Relaxed structures from a DFT study of cyclo[C(CH)CCHCHCH] adsorbed on Si-terminated PtSi(011) (axes b < a < c)

They can include metastable forms and reference structures, such as a clean host or a free molecule. Learned potentials proposed many of the starting structures, and made any amorphous part.

A slab (C6H4Pt48Si48), relaxed in rev-vdW-DF2 with the first 48 atoms held:
106
Lattice="13.2958 0 0 -5.9615 11.8844 0 0 0 27.5" pbc="T T F"
Si 6.135 1.099 6
Si 12.101 1.52 6
Si 1.321 4.07 6
Si 7.286 4.491 6
Si -3.494 7.041 6
Si 2.472 7.462 6
Si 4.988 10.012 6
Si -2.342 10.433 6
Pt 3.877 0.831 6.859
Pt 8.06 2.352 6.859
Pt -0.938 3.802 6.859
Pt 3.245 5.323 6.859
Pt 7.544 6.773 6.859
Pt -1.569 8.294 6.859
Pt 2.729 9.744 6.859
Pt 6.912 11.265 6.859
Pt 10.164 0.376 7.21
Pt 1.167 1.826 7.21
Pt 5.35 3.347 7.21
Pt 9.648 4.797 7.21
Pt 0.535 6.318 7.21
Pt 4.834 7.768 7.21
Pt -4.279 9.289 7.21
Pt 0.019 10.739 7.21
Si 7.906 0.108 8.069
Si 10.422 2.658 8.069
Si 3.091 3.079 8.069
Si 5.607 5.629 8.069
Si -1.723 6.051 8.069
Si 0.793 8.601 8.069
Si 6.758 9.022 8.069
Si -4.021 11.572 8.069
Si 4.608 0.151 9.099
Si 7.124 2.701 9.099
Si -0.206 3.122 9.099
Si 2.31 5.672 9.099
Si 8.275 6.093 9.099
Si -2.505 8.643 9.099
Si 3.461 9.065 9.099
Si 5.977 11.615 9.099
Pt 0.567 0.984 9.958
Pt 4.866 2.433 9.958
Pt 9.049 3.955 9.958
Pt 0.051 5.405 9.958
Pt 4.234 6.926 9.958
Pt 8.533 8.376 9.958
Pt -0.58 9.897 9.958
Pt 3.719 11.347 9.958
Pt -2.689 6.434 10.239
Pt 6.954 0.473 10.269
Pt 11.171 1.953 10.255
Pt 2.143 3.44 10.258
Pt 6.359 4.936 10.261
Pt 1.545 7.904 10.286
Pt 5.805 9.387 10.266
Pt -3.269 10.88 10.265
Si -1.954 4.274 11.025
Si 2.849 1.297 11.115
Si 8.936 1.634 11.128
Si 4.128 4.609 11.127
Si 6.504 7.241 11.12
Si -0.69 7.591 11.119
Si 1.696 10.214 11.13
Si 7.796 10.549 11.122
Si -0.436 1.186 12.272
Si 5.538 1.653 12.296
Si 8.02 4.194 12.297
Si 0.731 4.612 12.286
Si 3.207 7.163 12.3
Si 9.196 7.592 12.275
Si -1.572 10.146 12.289
Si 4.364 10.551 12.298
Pt 10.031 5.384 12.935
Pt 1.536 2.418 13.03
Pt 5.201 8.368 13.038
Pt -3.903 9.889 13.044
Pt 10.514 0.969 13.074
Pt -1.233 3.374 13.079
Pt 5.716 3.953 13.066
Pt 0.868 6.883 13.121
Pt 0.401 11.364 13.052
Pt 3.575 0.422 13.196
Pt 7.863 1.927 13.248
Pt 3.019 4.871 13.212
Pt 7.242 6.373 13.2
Pt -1.789 7.857 13.207
Pt 2.403 9.32 13.214
Pt 6.68 10.807 13.204
Si 9.843 3.19 14.118
Si -1.098 5.649 14.098
Si 1.294 0.162 14.165
Si 3.794 2.706 14.169
Si 4.96 6.123 14.169
Si 7.482 8.66 14.164
Si 0.129 9.093 14.172
Si 2.665 11.621 14.163
C 10.022 3.598 15.903
C -1.278 5.288 15.921
C -2.226 4.488 16.501
H -0.623 5.835 16.612
H 8.466 2.391 16.864
C 9.305 3.083 16.955
C 10.883 4.407 17.951
C 9.828 3.584 18.216
H -1.798 4.946 18.668
H 9.434 3.332 19.199

A slab (C6H4Pt48Si48), relaxed in rev-vdW-DF2 with the first 48 atoms held:
106
Lattice="13.2958 0 0 -5.9615 11.8844 0 0 0 27.5" pbc="T T F"
Si 6.135 1.099 6
Si 12.101 1.52 6
Si 1.321 4.07 6
Si 7.286 4.491 6
Si -3.494 7.041 6
Si 2.472 7.462 6
Si 4.988 10.012 6
Si -2.342 10.433 6
Pt 3.877 0.831 6.859
Pt 8.06 2.352 6.859
Pt -0.938 3.802 6.859
Pt 3.245 5.323 6.859
Pt 7.544 6.773 6.859
Pt -1.569 8.294 6.859
Pt 2.729 9.744 6.859
Pt 6.912 11.265 6.859
Pt 10.164 0.376 7.21
Pt 1.167 1.826 7.21
Pt 5.35 3.347 7.21
Pt 9.648 4.797 7.21
Pt 0.535 6.318 7.21
Pt 4.834 7.768 7.21
Pt -4.279 9.289 7.21
Pt 0.019 10.739 7.21
Si 7.906 0.108 8.069
Si 10.422 2.658 8.069
Si 3.091 3.079 8.069
Si 5.607 5.629 8.069
Si -1.723 6.051 8.069
Si 0.793 8.601 8.069
Si 6.758 9.022 8.069
Si -4.021 11.572 8.069
Si 4.608 0.151 9.099
Si 7.124 2.701 9.099
Si -0.206 3.122 9.099
Si 2.31 5.672 9.099
Si 8.275 6.093 9.099
Si -2.505 8.643 9.099
Si 3.461 9.065 9.099
Si 5.977 11.615 9.099
Pt 0.567 0.984 9.958
Pt 4.866 2.433 9.958
Pt 9.049 3.955 9.958
Pt 0.051 5.405 9.958
Pt 4.234 6.926 9.958
Pt 8.533 8.376 9.958
Pt -0.58 9.897 9.958
Pt 3.719 11.347 9.958
Pt -2.69 6.434 10.248
Pt 6.954 0.474 10.271
Pt 11.169 1.95 10.252
Pt 2.143 3.442 10.258
Pt 6.358 4.936 10.26
Pt 1.545 7.904 10.284
Pt 5.805 9.387 10.266
Pt -3.27 10.881 10.265
Si -1.955 4.273 11.021
Si 2.85 1.298 11.114
Si 8.938 1.634 11.129
Si 4.127 4.611 11.128
Si 6.505 7.242 11.121
Si -0.687 7.591 11.12
Si 1.697 10.214 11.128
Si 7.797 10.547 11.122
Si -0.435 1.185 12.269
Si 5.538 1.657 12.295
Si 8.021 4.197 12.296
Si 0.733 4.617 12.286
Si 3.207 7.168 12.301
Si 9.199 7.591 12.277
Si -1.568 10.148 12.288
Si 4.367 10.554 12.299
Pt 1.541 2.42 13.027
Pt 10.036 5.381 12.958
Pt 5.204 8.37 13.039
Pt -3.9 9.89 13.043
Pt 10.516 0.971 13.081
Pt -1.225 3.371 13.063
Pt 5.716 3.957 13.065
Pt 0.868 6.888 13.128
Pt 0.404 11.369 13.053
Pt 3.578 0.424 13.194
Pt 7.863 1.931 13.246
Pt 3.019 4.875 13.213
Pt 7.246 6.376 13.201
Pt -1.788 7.861 13.204
Pt 2.405 9.324 13.212
Pt 6.682 10.808 13.205
Si 9.85 3.193 14.103
Si -1.087 5.655 14.11
Si 1.297 0.165 14.16
Si 3.792 2.711 14.168
Si 4.959 6.128 14.168
Si 7.485 8.663 14.167
Si 0.129 9.103 14.173
Si 2.664 11.626 14.166
C 10.111 3.473 15.932
C -1.183 5.152 15.876
C 11.089 4.251 16.495
H 9.508 2.88 16.632
H 0.48 6.248 16.79
C -0.375 5.582 16.903
C -1.927 4.252 17.931
C -0.833 5.03 18.168
H 10.788 3.688 18.658
H -0.368 5.218 19.134
